Relaxed structures from a DFT study of the gas-phase oxidative addition Rh(Me-amd)(CO)2 + SiH4 → RhH(Me-amd)(SiH3)(CO)2; Me-amd: N,N'-dimethylacetamidinate

They can include metastable forms and fragments. Learned potentials proposed many of the starting structures.

A free molecule (6 C, 13 H, 2 N, 2 O, 1 Rh and 1 Si atoms, singlet), relaxed in ωB97X-D3(BJ):
25
pbc="F F F"
Rh -0.077 1.076 1.141
C 1.41 1.093 -1.955
H 0.824 0.979 -2.885
H 1.567 2.17 -1.8
H 2.404 0.635 -2.116
N 0.723 0.551 -0.807
C 0.428 -0.719 -0.639
C 0.767 -1.842 -1.58
H 1.404 -2.587 -1.078
H -0.153 -2.353 -1.903
H 1.291 -1.474 -2.47
N -0.237 -0.893 0.504
C -0.569 -2.158 1.103
H -1.446 -2.03 1.754
H 0.255 -2.561 1.723
H -0.827 -2.916 0.344
C 1.694 0.76 2.131
O 2.617 0.549 2.751
C -0.246 2.935 1.315
O -0.387 4.061 1.406
H -0.89 1.01 2.472
Si -2.248 0.961 0.304
H -3.046 -0.069 1.026
H -3.034 2.229 0.404
H -2.223 0.595 -1.14
